Relaxed structures: amorphous SiO2/HfO2 with an oxide layer of 50% In and 50% P

Each slab has the added oxide between SiO2 below and HfO2 above. Learned potentials melted, quenched and relaxed it. DFT then relaxed only its middle, for up to 12 steps.

A slab (Hf24In4O112P4Si24), relaxed in r2SCAN:
168
Lattice="10.5 0 0 0 10.5 0 0 0 30" pbc="T T F"
O 7.371 4.934 5.44
O 4.651 5.591 5.412
O 2.756 3.813 5.648
O 6.246 7.569 5.627
O 1.428 1.684 5.687
O 9.384 2.866 5.682
Si 6.162 5.963 5.929
O 9.777 0.232 5.952
O 4.251 1.66 6.114
Si 3.29 5.213 6.231
O 2.093 6.323 6.243
Si 10.389 1.69 6.256
Si 2.782 2.344 6.336
O 6.855 2.518 6.292
Si 8.045 3.649 6.268
O 6.211 10.37 6.253
O 8.3 8.687 6.4
O 0.492 8.458 6.59
Si 6.706 8.83 6.573
Si 5.757 1.38 6.727
Si 9.676 9.382 6.835
Si 1.117 7.121 7.282
O 6.214 5.723 7.535
O 8.59 4.231 7.708
O 3.717 4.89 7.761
O 10.267 6.33 7.768
O 10.495 1.789 7.887
O 2.528 2.356 7.955
O 6.161 8.542 8.07
O 5.701 1.542 8.34
O 9.468 9.701 8.406
Si 9.78 4.975 8.534
O 0.676 4.146 8.572
Si 5.046 5.304 8.566
O 2.06 7.514 8.553
Si 1.121 2.605 8.729
O 5.147 3.918 9.456
O 4.947 6.635 9.487
Si 5.825 8.023 9.571
Si 5.211 2.304 9.652
Si 8.943 10.129 9.849
O 9.318 5.194 10.044
O 2.262 9.572 10.011
O 3.99 1.315 10.136
Si 2.013 7.896 10.163
O 4.886 9.203 10.211
O 7.313 10.291 10.215
O 9.133 1.223 10.295
O 1.136 2.366 10.342
O 7.239 7.651 10.304
Si 3.678 10.24 10.534
O 0.693 7.002 10.57
O 6.418 2.231 10.74
O 9.41 9.03 10.938
Si 7.611 1.212 10.971
Si 10.274 5.839 11.202
O 2.967 7.56 11.416
Si 8.306 7.954 11.514
O 0.663 4.579 11.826
Si 0.897 2.939 11.857
O 9.158 6.666 12.073
O 3.535 10.385 12.152
O 5.834 6.555 12.493
O 7.86 1.343 12.596
O 2.049 2.161 12.717
O 10.045 2.451 12.683
O 7.477 8.63 12.734
O 7.947 3.876 12.796
P 8.602 2.584 13.212
Si 2.888 0.874 13.322
In 3.092 8.266 13.31
Si 6.318 7.743 13.46
In 6.177 4.882 13.652
O 4.082 4.883 13.853
O 5.087 8.716 13.995
O 2.003 10.139 14.029
O 4.018 1.31 14.342
O 2.573 6.751 14.645
O 8.617 2.372 14.733
O 6.991 6.923 14.707
O 6.25 3.517 15.138
P 3.499 5.576 15.078
O 9.967 9.317 15.062
In 5.025 10.376 15.479
Si 7.204 2.397 15.727
O 6.753 0.872 15.798
O 4.658 6.216 15.917
O 9.964 6.891 15.944
In 1.387 -0.001 16.048
O 2.775 4.547 15.953
P 9.669 8.471 16.254
Hf 6.319 7.101 16.607
O 0.91 1.92 16.675
O 10.264 4.44 16.75
O 3.328 9.961 16.655
O 7.974 5.538 16.756
P 9.498 5.729 16.939
O 8.259 8.496 16.877
O 5.653 8.898 17.077
O 7.771 2.862 17.19
O 0.284 8.904 17.277
Hf 2.221 3.561 17.697
Hf 9.733 2.459 17.917
O 9.173 0.545 18.307
O 6.019 6.135 18.349
O 9.632 6.315 18.33
O 5.576 0.593 18.436
O 2.134 5.278 18.554
Hf 4.047 9.645 18.566
Hf 7.32 4.458 18.711
Hf 7.329 9.947 18.718
O 2.048 10.398 18.828
O 3.444 2.533 18.89
O 0.897 2.739 19.093
O 8.988 3.709 19.26
O 3.604 7.842 19.331
Hf 0.079 9.707 19.256
O 6.01 3.46 19.638
O 8.759 8.733 19.628
O 5.949 8.761 19.643
O 0.703 8 20.028
Hf 2.118 1.495 20.129
Hf 5.569 1.652 20.148
Hf 2.171 6.496 20.071
Hf 5.48 6.913 20.139
Hf 9.398 6.869 20.257
O 7.215 0.549 20.437
O 7.462 5.924 20.454
O 3.921 0.437 20.582
O 0.437 0.468 20.711
O 0.401 5.616 20.73
O 3.951 5.701 20.717
O 2.171 1.659 22.312
O 5.666 1.658 22.306
O 9.175 1.661 22.304
O 2.172 6.908 22.308
O 5.669 6.909 22.308
O 9.172 6.912 22.306
O 2.17 4.386 22.502
O 5.667 4.387 22.497
O 9.168 4.389 22.498
O 2.172 9.635 22.5
O 5.668 9.637 22.504
O 9.171 9.641 22.5
Hf 0.422 0.257 22.793
Hf 3.919 0.255 22.797
Hf 7.419 0.254 22.791
Hf 0.418 5.506 22.791
Hf 3.918 5.507 22.793
Hf 7.418 5.506 22.791
Hf 2.169 2.922 23.893
Hf 5.667 2.921 23.887
Hf 9.169 2.92 23.886
Hf 2.17 8.171 23.891
Hf 5.669 8.17 23.892
Hf 9.17 8.173 23.888
O 0.419 1.631 24.263
O 3.92 1.632 24.266
O 7.42 1.631 24.257
O 0.417 4.072 24.317
O 3.919 4.073 24.319
O 7.416 4.07 24.313
O 0.42 6.883 24.26
O 3.919 6.881 24.263
O 7.421 6.881 24.26
O 0.42 9.324 24.317
O 3.918 9.322 24.324
O 7.42 9.322 24.317

A slab (Hf24In4O112P4Si24), relaxed in r2SCAN:
168
Lattice="10.5 0 0 0 10.5 0 0 0 30" pbc="T T F"
O 0.847 8.879 5.244
O 0.932 1.259 5.46
O 0.265 6.257 5.571
O 2.784 7.264 5.586
Si 1.23 7.497 6.014
Si 0.783 10.255 6.095
O 1.045 3.868 6.165
O 8.918 4.305 6.233
O 5.348 8.243 6.196
O 4.71 5.647 6.324
Si 4.135 7.156 6.443
Si 10.377 4.962 6.478
Si 1.398 2.364 6.589
O 9.794 10.191 6.691
O 8.168 1.87 6.815
O 2.973 2.084 6.89
O 4.761 0.127 6.981
O 6.418 3.913 7.011
O 2.071 10.156 7.113
Si 7.937 3.423 7.188
O 7.31 9.97 7.196
Si 5.804 9.42 7.264
Si 8.584 0.428 7.438
Si 3.33 0.616 7.52
Si 5.347 4.935 7.64
O 1.03 7.616 7.644
O 0.608 2.029 7.97
O 10.328 5.417 8.04
O 3.703 7.353 8.002
O 4.253 4.157 8.549
O 5.888 6.121 8.662
O 8.192 3.64 8.761
Si 0.256 6.779 8.809
O 5.713 8.797 8.768
O 9.165 0.664 8.96
O 3.46 0.611 9.127
Si 4.938 7.411 9.059
Si 0.098 1.356 9.351
O 9.552 7.586 9.636
O 1.476 6.519 9.891
O 0.992 0.192 9.959
Si 4.527 3.875 10.138
O 5.827 0.485 10.157
Si 7.67 3.421 10.309
Si 4.292 0.889 10.434
O 0.063 2.6 10.383
O 6.138 3.985 10.433
O 4.515 7.491 10.577
O 4.104 2.449 10.752
O 3.492 4.893 10.827
O 7.711 1.917 11.021
O 8.067 9.662 11.001
O 8.769 4.329 11.099
Si 2.14 5.743 11.146
Si 9.056 8.309 11.076
Si 7.049 0.422 11.239
Si 10.235 3.731 11.485
O 3.688 0.04 11.726
O 0.929 4.813 11.655
In 1.216 10.12 11.845
O 8.106 7.224 11.894
O 10.376 8.623 11.94
Si 4.401 7.176 12.149
O 2.826 6.72 12.302
O 5.674 6.236 12.565
O 6.167 0.225 12.652
O 10.122 3.067 12.917
Si 7.199 6.561 13.037
O 4.689 8.509 12.986
Si 4.67 10.123 13.042
O 1.489 1.053 13.212
O 7.889 5.143 13.554
Si 0.163 1.834 13.787
O 9.435 0.787 13.886
O 7.126 7.499 14.383
O 3.974 10.436 14.447
O 4.106 2.844 14.766
O 7.854 2.879 14.807
O 5.975 4.572 14.85
P 7.585 4.352 14.877
O 0.683 2.424 15.181
O 7.465 9.736 15.361
In 2.542 1.615 15.492
Hf 8.508 0.93 15.636
P 4.789 3.875 15.621
P 7.434 8.251 15.719
O 8.215 5.052 16.04
O 3.868 4.93 16.121
O 3.305 7.689 16.106
O 8.774 7.82 16.279
O 5.149 0.765 16.502
Hf 4.018 9.455 16.499
O 9.975 0.409 16.683
O 1.099 5.01 16.728
O 6.247 8.034 16.676
O 2.302 10.375 16.699
O 5.566 3.245 16.812
In 9.822 6.192 16.962
O 7.358 1.607 17.294
Hf 2.756 6.241 17.267
P 5.856 1.761 17.386
O 1.996 2.291 17.579
O 1.038 7.344 17.87
Hf 0.834 0.57 18.107
Hf 0.961 3.839 18.371
O 4.405 9.135 18.462
O 4.332 6.342 18.553
O 5.213 1.832 18.725
O 9.783 5.142 18.715
Hf 6.003 7.631 18.835
O 10.308 2.201 18.859
O 9.966 9.61 19
O 2.315 4.959 19.241
O 7.364 6.315 19.225
O 7.077 9.066 19.514
O 1.974 9.961 19.541
Hf 0.816 8.195 19.623
O 7.632 1.026 20.419
O 7.645 3.748 20.405
Hf 8.697 5.493 20.41
Hf 3.747 9.409 20.41
Hf 9.175 2.346 20.54
In 5.917 2.377 20.545
Hf 3.706 5.82 20.451
Hf 8.597 9.728 20.496
O 2.452 7.566 20.559
O 4.978 7.602 20.785
O 9.804 7.552 20.826
O 4.819 4.201 20.944
O 4.783 0.5 21.003
O 10.188 4.09 20.992
O 10.098 0.612 21.07
O 3.584 2.349 22.615
O 8.831 2.347 22.611
O 3.579 5.84 22.617
O 8.829 5.84 22.619
O 3.583 9.339 22.618
O 8.831 9.337 22.617
O 0.857 2.343 22.812
O 6.108 2.342 22.807
O 0.854 5.842 22.82
O 6.106 5.841 22.814
O 0.857 9.339 22.815
O 6.107 9.34 22.812
Hf 4.995 0.592 23.101
Hf 10.245 0.592 23.098
Hf 4.991 4.091 23.1
Hf 10.242 4.091 23.104
Hf 4.992 7.589 23.101
Hf 10.242 7.591 23.107
Hf 2.329 2.342 24.199
Hf 7.579 2.342 24.195
Hf 2.328 5.84 24.204
Hf 7.577 5.84 24.202
Hf 2.328 9.34 24.202
Hf 7.577 9.34 24.2
O 1.182 0.592 24.625
O 3.622 0.593 24.57
O 6.432 0.593 24.625
O 8.871 0.594 24.566
O 1.179 4.09 24.631
O 3.62 4.091 24.573
O 6.429 4.09 24.625
O 8.871 4.09 24.576
O 1.179 7.593 24.635
O 3.619 7.59 24.572
O 6.429 7.592 24.628
O 8.869 7.591 24.577
